Relaxed structures from a DFT study of randomly placed Si atoms on Ta sites in TaN (P-6m2); 2.9 per 100 lattice sites, or 6% of the Ta sites

They can include metastable forms, forms that only their symmetry keeps from distorting, and reference structures, such as a clean host or a free molecule. Many lattices were held, and may come from another functional. Learned potentials proposed many of the starting structures, and made any amorphous part.

A periodic cell (102 N, 6 Si and 96 Ta atoms), relaxed in PBEsol with the lattice free:
204
Lattice="8.7339 0.0002 -8.6447 5.8227 10.0845 5.763 7.2784 -7.5638 8.6451" pbc="T T T"
Ta 5.822 -0.003 -5.757
Ta 8.733 0.006 -5.762
Ta 10.2 2.537 -5.713
N 11.601 -1.656 -4.403
N 7.288 0.851 -4.359
N 8.733 3.363 -4.355
N 8.732 -1.675 -4.321
N 10.186 0.834 -4.297
N 11.64 3.361 -4.29
Si 7.258 2.483 -3.123
Ta 10.2 -2.565 -2.912
Ta 11.655 -0.053 -2.885
Ta 5.851 0.03 -2.869
Ta 8.726 0.013 -2.866
Ta 10.147 2.508 -2.853
Ta 13.089 2.502 -2.874
Ta 8.713 5.003 -2.86
Ta 11.641 5.038 -2.864
Ta 13.098 7.588 -2.915
Si 13.013 -2.548 -2.635
N 13.05 -4.208 -1.451
N 14.553 8.429 -1.463
N 5.837 -1.688 -1.446
N 8.76 -1.704 -1.442
N 11.655 -1.72 -1.393
N 14.55 -1.699 -1.36
N 4.367 0.846 -1.444
N 7.287 0.781 -1.356
N 10.196 0.818 -1.436
N 13.096 0.812 -1.443
N 11.645 3.349 -1.439
N 14.553 3.35 -1.444
N 10.185 5.888 -1.433
N 13.1 5.889 -1.444
N 11.645 8.416 -1.448
N 5.768 3.388 -1.347
N 8.784 3.385 -1.343
Si 11.64 -5.038 -0.316
Ta 14.545 -5.034 -0.01
Ta 10.222 -2.572 0.023
Ta 13.088 -2.567 0.047
Ta 16.027 -2.569 -0.005
Ta 7.293 -2.53 0.004
Ta 5.825 0 0.003
Ta 8.74 -0.019 0.007
Ta 11.65 -0.024 0.007
Ta 14.563 -0.032 0.006
Ta 2.891 0.054 -0.01
Ta 4.315 2.536 0.001
Ta 7.269 2.523 -0.025
Ta 10.195 2.521 0.011
Ta 13.11 2.505 -0.005
Ta 16.008 2.501 -0.018
Ta 8.74 5.042 0.013
Ta 14.557 5.042 0.023
Ta 11.648 5.053 0
Ta 10.187 7.566 0.006
Ta 13.095 7.57 -0.016
Ta 16.016 7.577 -0.021
N 14.565 3.3 1.348
N 16.058 5.916 1.331
N 14.559 -6.711 1.433
N 2.915 -1.659 1.429
N 5.827 -1.676 1.437
N 8.744 -1.683 1.445
N 17.471 -1.683 1.443
N 7.28 0.846 1.436
N 10.2 0.837 1.45
N 13.111 0.833 1.447
N 16.029 0.833 1.444
N 4.359 0.855 1.439
N 17.469 3.344 1.414
N 5.807 3.373 1.446
N 8.736 3.365 1.446
N 11.659 3.364 1.445
N 13.059 5.923 1.355
N 13.163 -4.175 1.52
N 16.037 -4.201 1.494
N 11.65 -1.686 1.46
N 14.578 -1.686 1.452
N 1.452 0.87 1.498
N 2.913 3.382 1.526
N 7.268 5.888 1.455
N 10.194 5.886 1.454
N 8.723 8.398 1.455
N 11.655 8.414 1.457
N 10.141 -4.173 1.554
Ta 17.433 5.068 2.799
Ta 8.731 -5.037 2.914
Ta 11.649 -5.04 2.851
Ta 14.569 -5.03 2.862
Ta 4.37 -2.514 2.899
Ta 7.278 -2.511 2.878
Ta 10.186 -2.521 2.898
Ta 13.121 -2.522 2.895
Ta 16.031 -2.514 2.894
Ta 2.903 0.005 2.882
Ta 5.829 0.006 2.874
Ta 8.739 0.004 2.88
Ta 11.662 0.008 2.885
Ta 14.581 0.013 2.885
Ta 17.514 0.013 2.893
Ta 4.365 2.538 2.895
Ta 7.271 2.534 2.873
Ta 10.201 2.527 2.88
Ta 18.929 2.502 2.88
Ta 13.135 2.56 2.869
Ta 16.01 2.563 2.859
Ta 11.705 5.047 2.872
Ta 5.795 5.088 2.895
Ta 8.738 5.052 2.883
Ta 13.137 7.537 2.873
Ta 7.228 7.565 2.893
Ta 10.2 7.569 2.884
Si 14.56 5.015 3.169
N 5.872 -1.646 4.224
N 11.652 -6.721 4.328
N 7.259 -4.203 4.33
N 10.196 -4.21 4.336
N 13.108 -4.205 4.261
N 8.727 -1.684 4.325
N 11.661 -1.684 4.332
N 14.573 -1.678 4.335
N 17.468 -1.671 4.342
N 4.36 0.831 4.33
N 7.273 0.841 4.319
N 10.195 0.84 4.319
N 13.119 0.856 4.315
N 16.018 0.871 4.323
N 5.821 3.361 4.327
N 8.735 3.362 4.315
N 11.664 3.366 4.315
N 17.465 3.404 4.253
N 20.363 3.38 4.313
N 7.271 5.891 4.324
N 10.209 5.885 4.314
N 16.017 5.859 4.31
N 8.739 8.407 4.319
N 18.862 0.906 4.419
N 14.575 3.391 4.375
N 4.362 5.827 4.423
N 13.141 5.874 4.381
N 5.868 8.454 4.412
Ta 5.769 -5.005 5.737
Ta 7.212 -2.527 5.748
Ta 11.656 -0.01 5.748
Ta 8.718 -5.044 5.799
Ta 11.691 -5.036 5.761
Ta 13.132 -2.561 5.772
Ta 10.193 -2.531 5.756
Ta 5.791 -0.058 5.756
Ta 8.721 -0.014 5.753
Ta 14.57 0.006 5.763
Ta 17.461 0.019 5.774
Ta 7.27 2.507 5.755
Ta 10.193 2.518 5.75
Ta 13.117 2.526 5.762
Ta 16.04 2.574 5.782
Ta 18.898 2.57 5.775
Ta 5.815 5.039 5.776
Ta 8.737 5.044 5.752
Ta 11.662 5.047 5.761
Ta 14.609 5.041 5.823
Ta 7.281 7.589 5.762
Ta 10.191 7.576 5.764
N 8.723 -6.774 7.112
N 7.19 -4.179 7.114
N 10.241 -4.177 7.103
N 8.716 -1.701 7.189
N 11.643 -1.689 7.184
N 14.557 -1.685 7.207
N 7.265 0.814 7.188
N 10.18 0.831 7.176
N 13.109 0.841 7.187
N 16.008 0.844 7.21
N 8.734 3.351 7.176
N 11.649 3.355 7.19
N 14.56 3.36 7.225
N 7.277 5.888 7.189
N 10.195 5.887 7.186
N 13.101 5.881 7.211
N 17.47 3.304 7.299
Ta 7.298 -7.513 8.635
Ta 10.158 -2.568 8.63
Ta 13.081 -2.529 8.648
Ta 8.732 -0.017 8.634
Ta 11.637 -0.015 8.595
Ta 14.554 -0.001 8.645
Ta 10.187 2.509 8.625
Ta 13.098 2.515 8.644
Ta 8.738 5.043 8.609
Ta 11.638 5.033 8.632
Ta 16.019 2.515 8.66
Si 8.731 -5.041 8.933
N 11.627 -1.68 10.02
N 10.194 0.832 10.018
N 13.082 0.831 10.021
N 10.184 5.828 9.979
N 11.635 3.351 10.078
N 14.541 3.354 10.107
Si 11.624 -0.001 11.242
Ta 10.214 -2.473 11.549
Ta 13.075 2.487 11.53
Ta 16.002 2.516 11.527

A periodic cell (102 N, 6 Si and 96 Ta atoms), relaxed in PBEsol with the lattice free:
204
Lattice="5.8172 -10.0838 2.8834 5.8196 0.0033 -11.5272 10.1895 7.5675 5.7641" pbc="T T T"
N 7.278 0.84 -10.099
Ta 10.18 2.527 -8.655
Ta 10.19 -7.567 -8.646
Ta 8.731 -5.042 -8.648
Ta 7.271 -2.515 -8.618
Ta 10.193 -2.517 -8.649
Ta 5.814 0.005 -8.648
Ta 8.733 0.017 -8.643
N 11.646 -1.733 -7.296
N 10.14 0.879 -7.283
N 13.155 0.883 -7.29
N 8.726 -6.724 -7.209
N 11.641 -6.717 -7.21
N 7.272 -4.205 -7.215
N 10.185 -4.203 -7.209
N 13.104 -4.201 -7.215
N 5.809 -1.678 -7.21
N 8.734 -1.672 -7.2
N 7.271 0.845 -7.21
N 11.647 3.36 -7.199
Ta 10.169 -7.557 -5.768
Ta 13.087 -7.553 -5.771
Ta 8.721 -5.04 -5.772
Ta 11.632 -5.027 -5.769
Ta 14.54 -5.023 -5.764
Ta 7.28 -2.534 -5.771
Ta 10.193 -2.49 -5.779
Ta 13.069 -2.476 -5.776
Ta 15.994 -2.509 -5.758
Ta 5.822 0.007 -5.775
Ta 14.496 0.016 -5.764
Ta 10.211 2.492 -5.787
Ta 13.09 2.493 -5.775
Ta 16.019 2.558 -5.779
Ta 11.653 5.04 -5.758
Ta 14.601 5.04 -5.774
Ta 8.763 -0.004 -5.748
Si 11.581 -0.028 -5.476
N 7.245 -4.22 -4.389
N 8.722 -1.738 -4.406
N 7.238 0.861 -4.429
N 10.289 0.85 -4.403
N 10.172 -9.235 -4.329
N 8.703 -6.716 -4.329
N 11.626 -6.71 -4.331
N 14.545 -6.71 -4.334
N 10.168 -4.193 -4.323
N 13.08 -4.185 -4.329
N 15.997 -4.193 -4.312
N 18.925 -4.197 -4.307
N 5.825 -1.69 -4.334
N 11.62 -1.661 -4.272
N 14.536 -1.668 -4.325
N 17.457 -1.673 -4.325
N 4.373 0.838 -4.341
N 13.083 0.842 -4.262
N 15.99 0.85 -4.337
N 18.914 0.859 -4.325
N 8.74 3.349 -4.343
N 11.636 3.359 -4.333
N 14.546 3.366 -4.343
N 17.458 3.378 -4.268
N 13.103 5.885 -4.329
N 16.005 5.889 -4.263
Si 5.826 -5.032 -3.175
Ta 10.168 -7.551 -2.889
Ta 13.09 -7.563 -2.897
Ta 7.245 -7.516 -2.869
Ta 8.678 -5.029 -2.879
Ta 11.617 -5.026 -2.879
Ta 14.545 -5.046 -2.886
Ta 4.398 -2.549 -2.882
Ta 7.265 -2.524 -2.883
Ta 10.146 -2.477 -2.883
Ta 13.084 -2.519 -2.886
Ta 15.997 -2.519 -2.886
Ta 18.927 -2.519 -2.88
Ta 2.942 -0.011 -2.897
Ta 5.88 -0.012 -2.898
Ta 14.535 0.008 -2.853
Ta 17.461 0.013 -2.894
Ta 7.299 2.474 -2.909
Ta 10.158 2.476 -2.896
Ta 13.073 2.52 -2.893
Ta 16.008 2.523 -2.901
Ta 11.63 5.047 -2.885
Ta 14.546 5.049 -2.887
Ta 11.584 0.01 -2.85
Si 8.707 -0.045 -2.598
N 11.641 -6.717 -1.45
N 2.974 -1.652 -1.541
N 14.55 -1.734 -1.534
N 13.028 0.875 -1.527
N 16.05 0.865 -1.545
N 8.732 3.362 -1.453
N 14.539 3.363 -1.461
N 8.724 -6.715 -1.448
N 4.314 -4.166 -1.354
N 7.317 -4.159 -1.367
N 10.179 -4.185 -1.449
N 13.091 -4.196 -1.446
N 16.009 -4.198 -1.447
N 5.828 -1.678 -1.441
N 8.726 -1.654 -1.38
N 11.637 -1.676 -1.435
N 17.458 -1.672 -1.447
N 20.377 -1.68 -1.447
N 4.384 0.838 -1.45
N 7.286 0.837 -1.377
N 10.186 0.849 -1.351
N 11.628 3.364 -1.448
N 13.09 5.888 -1.444
N 5.823 -6.777 -1.338
Ta 15.974 2.481 -0.06
Ta 7.276 -7.57 0.006
Ta 10.206 -7.574 -0.015
Ta 5.813 -5.031 -0.033
Ta 8.733 -5.023 -0.005
Ta 11.653 -5.038 0.023
Ta 14.554 -5.028 -0.013
Ta 4.311 -2.516 -0.003
Ta 7.272 -2.513 0.009
Ta 10.186 -2.512 0.004
Ta 13.133 -2.474 -0.014
Ta 15.985 -2.472 -0.009
Ta 18.904 -2.51 -0.001
Ta 2.902 -0.029 -0.015
Ta 5.817 0.011 0.009
Ta 8.737 0.017 0.048
Ta 11.685 0.008 0.01
Ta 17.408 0.007 -0.016
Ta 10.194 2.528 0.003
Ta 13.118 2.487 -0.017
Ta 7.257 2.565 -0.011
Ta 11.636 5.04 0.002
Ta 14.547 5.036 -0.009
Si 14.531 0.017 0.291
N 11.66 -6.792 1.332
N 13.159 -4.148 1.338
N 7.285 -9.253 1.438
N 5.826 -6.723 1.442
N 8.744 -6.721 1.439
N 4.361 -4.197 1.435
N 7.277 -4.202 1.436
N 10.152 -4.168 1.356
N 16.004 -4.187 1.437
N 5.813 -1.675 1.444
N 11.653 -1.675 1.447
N 17.448 -1.656 1.444
N 4.363 0.848 1.429
N 7.272 0.858 1.449
N 15.983 0.856 1.442
N 8.734 3.37 1.427
N 11.664 3.356 1.438
N 14.566 3.35 1.371
N 10.185 5.882 1.43
N 13.111 5.878 1.434
N 2.905 -1.674 1.499
N 8.739 -1.68 1.452
N 14.554 -1.654 1.516
N 10.213 0.845 1.45
N 13.123 0.837 1.505
N 5.826 3.378 1.491
Ta 7.288 -7.566 2.877
Ta 10.211 -7.529 2.866
Ta 5.831 -5.045 2.869
Ta 8.784 -5.042 2.868
Ta 14.505 -5.036 2.866
Ta 10.217 -2.559 2.876
Ta 7.28 -2.53 2.875
Ta 13.084 -2.548 2.88
Ta 15.998 -2.514 2.887
Ta 18.908 -2.508 2.878
Ta 5.824 0.005 2.916
Ta 8.743 0.004 2.888
Ta 11.655 -0.002 2.894
Ta 14.571 0.038 2.943
Ta 7.288 2.524 2.878
Ta 10.212 2.52 2.874
Ta 13.144 2.523 2.895
Ta 11.659 5.04 2.904
Ta 8.739 5.053 2.876
Si 11.649 -5.043 3.148
N 11.652 3.308 4.234
N 10.151 5.908 4.235
N 8.735 -6.715 4.312
N 8.735 -1.68 4.32
N 11.642 -1.682 4.33
N 14.542 -1.687 4.333
N 17.466 -1.675 4.317
N 10.188 0.84 4.328
N 13.097 0.849 4.346
N 8.742 3.37 4.321
N 10.191 -4.199 4.386
N 13.089 -4.198 4.383
Ta 11.64 -5.036 5.802
Ta 13.094 -2.516 5.773
Ta 16.007 -2.524 5.76
Ta 11.63 0.015 5.767
Ta 14.552 0.005 5.784
Ta 13.071 2.579 5.765
Ta 10.222 7.521 5.751
Si 11.669 5.034 6.012
N 14.557 -1.681 7.214

A periodic cell (102 N, 6 Si and 96 Ta atoms), relaxed in PBEsol with the lattice free:
204
Lattice="-7.2821 7.5665 5.7629 -10.1897 -7.5602 -2.8831 1.4595 -7.5617 11.5233" pbc="T T T"
N -8.793 -6.725 -1.354
Ta -10.234 -7.604 0.02
Ta -11.652 -5.068 -0.03
Ta -8.751 -5.052 0.006
Ta -5.814 -5.029 0.009
Ta -7.271 -2.524 -0.004
Ta -4.341 -2.479 -0.028
N -11.642 -6.724 1.395
N -13.092 -4.206 1.388
N -10.206 -4.203 1.389
N -4.36 -4.163 1.447
N -14.549 -1.717 1.374
N -11.651 -1.691 1.446
N -8.737 -1.691 1.449
N -5.804 -1.658 1.388
N -2.901 -1.651 1.42
N -4.357 0.79 1.444
N -8.747 -6.703 1.462
N -5.818 -6.699 1.455
N -7.283 -4.184 1.459
N -1.484 0.797 1.479
N -10.141 -9.18 1.559
Si -11.692 -4.97 2.642
Si -1.447 -2.532 2.607
Si -5.806 -0.052 2.558
Ta -8.739 -10.053 2.897
Ta -10.217 -7.506 2.911
Ta -7.28 -7.539 2.889
Ta -8.775 -5.019 2.898
Ta -5.821 -5.01 2.887
Ta -2.888 -4.978 2.895
Ta -13.102 -2.516 2.897
Ta -10.219 -2.549 2.896
Ta -7.26 -2.481 2.891
Ta -4.336 -2.472 2.907
Si -14.582 -0.081 2.915
Ta -11.69 -0.01 2.886
Ta -8.702 -0.01 2.889
Ta -2.922 -0.049 2.947
Ta -7.251 2.469 2.885
Ta -4.381 2.456 2.891
N -8.731 -11.754 4.33
N -10.194 -9.231 4.332
N -7.274 -9.228 4.329
N -8.739 -6.703 4.335
N -5.821 -6.705 4.321
N -7.28 -4.187 4.322
N -4.364 -4.181 4.325
N -11.658 -1.676 4.333
N -8.738 -1.667 4.32
N -10.199 0.838 4.318
N -11.655 3.354 4.311
N -8.727 3.357 4.303
N -5.81 3.358 4.326
N -13.165 -4.166 4.428
N -10.149 -4.16 4.416
N -1.462 -4.227 4.404
N -14.582 -1.686 4.397
N -5.823 -1.725 4.391
N -2.966 -1.627 4.439
N -13.074 0.86 4.414
N -7.344 0.891 4.401
N -4.297 0.898 4.42
N -11.663 -6.782 4.452
Ta -11.657 -5.036 5.745
Ta -1.461 -2.495 5.745
Ta -5.82 0.032 5.679
Ta -8.748 5.095 5.701
Ta -8.733 -10.083 5.766
Ta -10.206 -7.563 5.781
Ta -7.279 -7.554 5.764
Ta -4.366 -7.556 5.758
Ta -14.597 -5.057 5.788
Ta -8.732 -5.02 5.775
Ta -5.823 -5.028 5.766
Ta -2.912 -5.032 5.769
Ta -16.067 -2.51 5.785
Ta -13.134 -2.517 5.784
Ta -10.185 -2.506 5.776
Ta -7.271 -2.505 5.767
Ta -4.378 -2.494 5.778
Ta -14.576 0.015 5.77
Ta -11.645 0.021 5.778
Ta -8.739 0.032 5.769
Ta -2.894 0.066 5.802
Ta -10.191 2.546 5.761
Ta -4.319 2.543 5.786
Ta -7.284 2.551 5.761
Ta -5.804 5.084 5.759
N -5.828 -1.642 7.149
N -7.295 5.885 7.136
N -8.725 -11.775 7.206
N -10.19 -9.252 7.21
N -4.366 -9.252 7.191
N -7.275 -9.25 7.204
N -11.644 -6.718 7.214
N -8.731 -6.715 7.214
N -5.827 -6.714 7.198
N -2.914 -6.72 7.204
N -13.105 -4.185 7.212
N -10.187 -4.185 7.209
N -7.275 -4.175 7.218
N -4.376 -4.178 7.216
N -1.462 -4.188 7.201
N -14.566 -1.662 7.219
N -11.644 -1.661 7.222
N -8.727 -1.653 7.222
N -2.925 -1.662 7.227
N -10.178 0.877 7.226
N -7.271 0.87 7.154
N -4.387 0.859 7.163
N -8.738 3.414 7.151
N -5.835 3.381 7.218
Si -5.864 0.034 8.308
Ta -10.201 -12.657 8.619
Ta -7.257 -12.672 8.639
Ta -11.641 -10.104 8.64
Ta -8.732 -10.114 8.639
Ta -5.822 -10.105 8.636
Ta -10.184 -7.567 8.646
Ta -7.278 -7.567 8.639
Ta -4.371 -7.559 8.618
Ta -11.639 -5.032 8.639
Ta -8.725 -5.028 8.647
Ta -5.825 -5.023 8.641
Ta -2.926 -5.032 8.632
Ta 0.009 -5.045 8.635
Ta -13.099 -2.503 8.649
Ta -10.179 -2.5 8.648
Ta -1.467 -2.517 8.642
Ta -13.096 -7.556 8.654
Ta -1.454 -7.569 8.667
Ta -14.55 -5.031 8.652
Ta -7.254 -2.462 8.658
Ta -4.395 -2.474 8.659
Ta -11.63 0.031 8.65
Ta -8.688 0.031 8.661
Ta -2.959 0.006 8.674
Ta -7.287 2.548 8.666
N -2.963 -6.692 9.969
N 0.057 -6.708 9.993
N -8.733 -11.79 10.063
N -5.824 -11.781 10.081
N -13.092 -9.26 10.084
N -10.187 -9.26 10.074
N -7.275 -9.258 10.075
N -4.361 -9.261 10.056
N -14.553 -6.721 10.073
N -11.633 -6.72 10.083
N -8.726 -6.727 10.081
N -5.826 -6.729 10.063
N -13.092 -4.192 10.082
N -10.183 -4.196 10.081
N -7.276 -4.201 10.083
N -4.361 -4.206 10.081
N -1.453 -4.212 10.078
N -11.641 -1.667 10.084
N -8.728 -1.666 10.088
N -2.914 -1.683 10.095
N -10.19 0.859 10.084
N -5.836 3.377 10.102
N -5.82 -1.747 10.178
N -7.329 0.882 10.168
N -4.31 0.883 10.186
Ta -11.651 -10.107 11.514
Ta -8.73 -10.096 11.519
Ta -13.093 -7.567 11.531
Ta -10.178 -7.566 11.521
Ta -7.264 -7.571 11.518
Ta -4.311 -7.573 11.454
Ta -5.809 -5.063 11.515
Ta -2.878 -5.106 11.505
Ta -14.559 -5.041 11.517
Ta -11.633 -5.046 11.519
Ta -8.724 -5.05 11.524
Ta -13.1 -2.517 11.524
Ta -10.187 -2.52 11.523
Ta -7.268 -2.535 11.529
Ta -4.364 -2.546 11.529
Ta -8.738 0.014 11.537
Ta -5.82 -0.001 11.484
Ta -7.299 2.528 11.537
Si -1.395 -7.577 11.821
N -14.587 -6.71 12.873
N -11.6 -6.711 12.881
N -5.792 -6.747 12.893
N -5.813 -1.694 12.947
N -8.722 -6.742 12.973
N -13.1 -4.215 12.966
N -10.191 -4.218 12.964
N -7.262 -4.231 12.966
N -4.347 -4.242 12.959
N -1.459 -4.234 12.951
N -8.734 -1.687 12.968
N -7.28 0.84 12.961
Ta -11.67 -5.098 14.405
Ta -8.731 -5.064 14.402
Ta -10.188 -2.545 14.388
Ta -7.274 -2.544 14.383
Ta -4.353 -2.548 14.395
Ta -5.818 0.009 14.376
N -8.734 -1.746 15.734
N -5.805 -1.677 15.818
Ta -5.811 -0.009 17.26
